Relaxed crystal structures

Cu2Sb (P4/nmm), relaxed in PBE:
{"group": "P4/nmm", "origin": 1, "cell": {"a": 4.031, "c": 6.15}, "sites": [["Cu", "2a", 0, 0, 0], ["Cu", "2c", 0, 0.5, 0.2646], ["Sb", "2c", 0, 0.5, 0.6987]]}

CuAu (P4/mmm), relaxed in PBE:
{"group": "P4/mmm", "cell": {"a": 2.887, "c": 3.598}, "sites": [["Au", "1a", 0, 0, 0], ["Cu", "1d", 0.5, 0.5, 0.5]]}

IrPtCu2 (P4/mmm), relaxed in PBE:
{"group": "P4/mmm", "cell": {"a": 3.883, "c": 3.613}, "sites": [["Pt", "1a", 0, 0, 0], ["Ir", "1c", 0.5, 0.5, 0], ["Cu", "2e", 0, 0.5, 0.5]]}

IrCu (P4/mmm), no spin, relaxed in PBE:
{"group": "P4/mmm", "cell": {"a": 2.73, "c": 17.858}, "sites": [["Ir", "1a", 0, 0, 0], ["Ir", "2h", 0.5, 0.5, 0.1097], ["Ir", "2g", 0, 0, 0.2145], ["Cu", "2h", 0.5, 0.5, 0.3172], ["Cu", "2g", 0, 0, 0.4087], ["Cu", "1d", 0.5, 0.5, 0.5]]}

TaIr4Cu5 (P4/mmm), relaxed in PBE:
{"group": "P4/mmm", "cell": {"a": 3.924, "c": 17.598}, "sites": [["Ir", "2f", 0, 0.5, 0], ["Ta", "2g", 0, 0, 0.1133], ["Ir", "2h", 0.5, 0.5, 0.1112], ["Ir", "4i", 0, 0.5, 0.2192], ["Cu", "2g", 0, 0, 0.3222], ["Cu", "2h", 0.5, 0.5, 0.3204], ["Cu", "4i", 0, 0.5, 0.4104], ["Cu", "1b", 0, 0, 0.5], ["Cu", "1d", 0.5, 0.5, 0.5]]}

WIr4Cu5 (P4/mmm), relaxed in PBE:
{"group": "P4/mmm", "cell": {"a": 3.903, "c": 17.636}, "sites": [["Ir", "2f", 0, 0.5, 0], ["W", "2g", 0, 0, 0.1141], ["Ir", "2h", 0.5, 0.5, 0.1095], ["Ir", "4i", 0, 0.5, 0.2149], ["Cu", "2g", 0, 0, 0.3203], ["Cu", "2h", 0.5, 0.5, 0.3181], ["Cu", "4i", 0, 0.5, 0.4093], ["Cu", "1b", 0, 0, 0.5], ["Cu", "1d", 0.5, 0.5, 0.5]]}

Ta3Ir7Cu10 (P4/mmm), relaxed in PBE:
{"group": "P4/mmm", "cell": {"a": 3.909, "c": 17.917}, "sites": [["Ta", "1a", 0, 0, 0], ["Ir", "1c", 0.5, 0.5, 0], ["Ir", "4i", 0, 0.5, 0.1105], ["Ta", "2g", 0, 0, 0.2168], ["Ir", "2h", 0.5, 0.5, 0.2201], ["Cu", "4i", 0, 0.5, 0.323], ["Cu", "2g", 0, 0, 0.4122], ["Cu", "2h", 0.5, 0.5, 0.4116], ["Cu", "2e", 0, 0.5, 0.5]]}

WOsIr3Cu5 (P4/mmm), no spin, relaxed in PBE:
{"group": "P4/mmm", "cell": {"a": 3.894, "c": 17.688}, "sites": [["Os", "2f", 0, 0.5, 0], ["W", "2g", 0, 0, 0.1114], ["Ir", "2h", 0.5, 0.5, 0.1094], ["Ir", "4i", 0, 0.5, 0.2155], ["Cu", "2g", 0, 0, 0.3197], ["Cu", "2h", 0.5, 0.5, 0.318], ["Cu", "4i", 0, 0.5, 0.4092], ["Cu", "1b", 0, 0, 0.5], ["Cu", "1d", 0.5, 0.5, 0.5]]}

Ta2Ir3Cu5 (P4/mmm), no spin, relaxed in PBE:
{"group": "P4/mmm", "cell": {"a": 3.963, "c": 17.685}, "sites": [["Ta", "1a", 0, 0, 0], ["Ta", "1c", 0.5, 0.5, 0], ["Ir", "4i", 0, 0.5, 0.1145], ["Ta", "2g", 0, 0, 0.2184], ["Ir", "2h", 0.5, 0.5, 0.2252], ["Cu", "4i", 0, 0.5, 0.3264], ["Cu", "2g", 0, 0, 0.4139], ["Cu", "2h", 0.5, 0.5, 0.413], ["Cu", "2e", 0, 0.5, 0.5]]}

W3Ir7Cu10 (P4/mmm), no spin, relaxed in PBE:
{"group": "P4/mmm", "cell": {"a": 3.861, "c": 18.094}, "sites": [["W", "1a", 0, 0, 0], ["Ir", "1c", 0.5, 0.5, 0], ["Ir", "4i", 0, 0.5, 0.1089], ["W", "2g", 0, 0, 0.217], ["Ir", "2h", 0.5, 0.5, 0.2151], ["Cu", "4i", 0, 0.5, 0.3187], ["Cu", "2g", 0, 0, 0.4098], ["Cu", "2h", 0.5, 0.5, 0.41], ["Cu", "2e", 0, 0.5, 0.5]]}

Ta3Ru2Ir5Cu10 (P4/mmm), no spin, relaxed in PBE:
{"group": "P4/mmm", "cell": {"a": 3.886, "c": 18.085}, "sites": [["Ta", "1a", 0, 0, 0], ["Ir", "1c", 0.5, 0.5, 0], ["Ir", "4i", 0, 0.5, 0.1099], ["Ta", "2g", 0, 0, 0.2149], ["Ru", "2h", 0.5, 0.5, 0.2201], ["Cu", "4i", 0, 0.5, 0.3223], ["Cu", "2g", 0, 0, 0.4116], ["Cu", "2h", 0.5, 0.5, 0.4108], ["Cu", "2e", 0, 0.5, 0.5]]}

Ta3Ru2Ir5Cu10 (P4/mmm), relaxed in PBE:
{"group": "P4/mmm", "cell": {"a": 3.886, "c": 18.085}, "sites": [["Ta", "1a", 0, 0, 0], ["Ir", "1c", 0.5, 0.5, 0], ["Ir", "4i", 0, 0.5, 0.1099], ["Ta", "2g", 0, 0, 0.2149], ["Ru", "2h", 0.5, 0.5, 0.2201], ["Cu", "4i", 0, 0.5, 0.3223], ["Cu", "2g", 0, 0, 0.4116], ["Cu", "2h", 0.5, 0.5, 0.4108], ["Cu", "2e", 0, 0.5, 0.5]]}

Ta3Os2Ir5Cu10 (P4/mmm), relaxed in PBE:
{"group": "P4/mmm", "cell": {"a": 3.894, "c": 18.059}, "sites": [["Ta", "1a", 0, 0, 0], ["Ir", "1c", 0.5, 0.5, 0], ["Ir", "4i", 0, 0.5, 0.11], ["Ta", "2g", 0, 0, 0.2158], ["Os", "2h", 0.5, 0.5, 0.2203], ["Cu", "4i", 0, 0.5, 0.3226], ["Cu", "2g", 0, 0, 0.4119], ["Cu", "2h", 0.5, 0.5, 0.4111], ["Cu", "2e", 0, 0.5, 0.5]]}
